Relaxed surfaces of C3Ti4PtAu (P21/m)

Miller indices refer to the conventional cell with roughly a = 5.3 Å, b = 3.1 Å, c = 13.8 Å, beta = 90.0°. A slab's termination, or an adsorbate's site, needn't be the most stable one. Unless it was free, the lattice is the bulk crystal's, which may come from another functional.

A (001) slab with F added as an adsorbate (Au4C12FPt4Ti16), relaxed in r2SCAN with the first 20 atoms held:
37
Lattice="-6.102 0 0 -3.051 -5.3245 0 0 0 26.2311" pbc="T T F"
Au -6.865 -3.085 6.129
Au -3.814 -3.085 6.129
Pt -5.339 -0.392 6.288
Pt -2.288 -0.392 6.288
Ti -8.39 -4.019 8.245
Ti -5.339 -4.019 8.245
Ti -3.814 -1.313 8.24
Ti -0.763 -1.313 8.24
C -6.865 -4.883 9.327
C -3.814 -4.883 9.327
C -5.339 -2.221 9.309
C -2.288 -2.221 9.309
Ti -6.865 -3.102 10.66
Ti -3.814 -3.102 10.66
Ti -5.339 -0.448 10.671
Ti -2.288 -0.448 10.671
C -5.339 -3.992 11.864
C -2.288 -3.992 11.864
C -6.865 -1.333 11.867
C -3.814 -1.333 11.867
Ti -6.865 -4.876 13.064
Ti -3.814 -4.88 13.065
Ti -5.343 -2.222 13.078
Ti -2.285 -2.222 13.078
C -6.865 -3.105 14.421
C -3.814 -3.102 14.418
C -5.338 -0.443 14.402
C -2.29 -0.443 14.402
Ti -8.39 -4.016 15.491
Ti -5.34 -4.016 15.491
Ti -3.814 -1.302 15.487
Ti -0.763 -1.296 15.539
Pt -6.865 -4.928 17.44
Pt -3.814 -4.849 17.451
Au -5.341 -2.234 17.602
Au -2.287 -2.234 17.602
F -3.814 -3.227 19.2

A (001) slab with F added as an adsorbate (Au4C12FPt4Ti16), relaxed in r2SCAN with the first 20 atoms held:
37
Lattice="-6.102 0 0 -3.051 -5.3245 0 0 0 26.2311" pbc="T T F"
Au -6.865 -3.085 6.129
Au -3.814 -3.085 6.129
Pt -5.339 -0.392 6.288
Pt -2.288 -0.392 6.288
Ti -8.39 -4.019 8.245
Ti -5.339 -4.019 8.245
Ti -3.814 -1.313 8.24
Ti -0.763 -1.313 8.24
C -6.865 -4.883 9.327
C -3.814 -4.883 9.327
C -5.339 -2.221 9.309
C -2.288 -2.221 9.309
Ti -6.865 -3.102 10.66
Ti -3.814 -3.102 10.66
Ti -5.339 -0.448 10.671
Ti -2.288 -0.448 10.671
C -5.339 -3.992 11.864
C -2.288 -3.992 11.864
C -6.865 -1.333 11.867
C -3.814 -1.333 11.867
Ti -6.867 -4.875 13.065
Ti -3.811 -4.875 13.065
Ti -5.339 -2.222 13.077
Ti -2.288 -2.229 13.082
C -6.868 -3.103 14.423
C -3.81 -3.103 14.423
C -5.339 -0.448 14.402
C -2.288 -0.443 14.395
Ti -5.339 -4.007 15.485
Ti -3.813 -1.299 15.489
Ti -0.763 -1.299 15.489
Ti -8.39 -4.032 15.552
Pt -6.759 -4.97 17.46
Pt -3.919 -4.97 17.46
Au -2.288 -2.298 17.612
Au -5.339 -2.19 17.591
F -2.288 -0.286 19.221
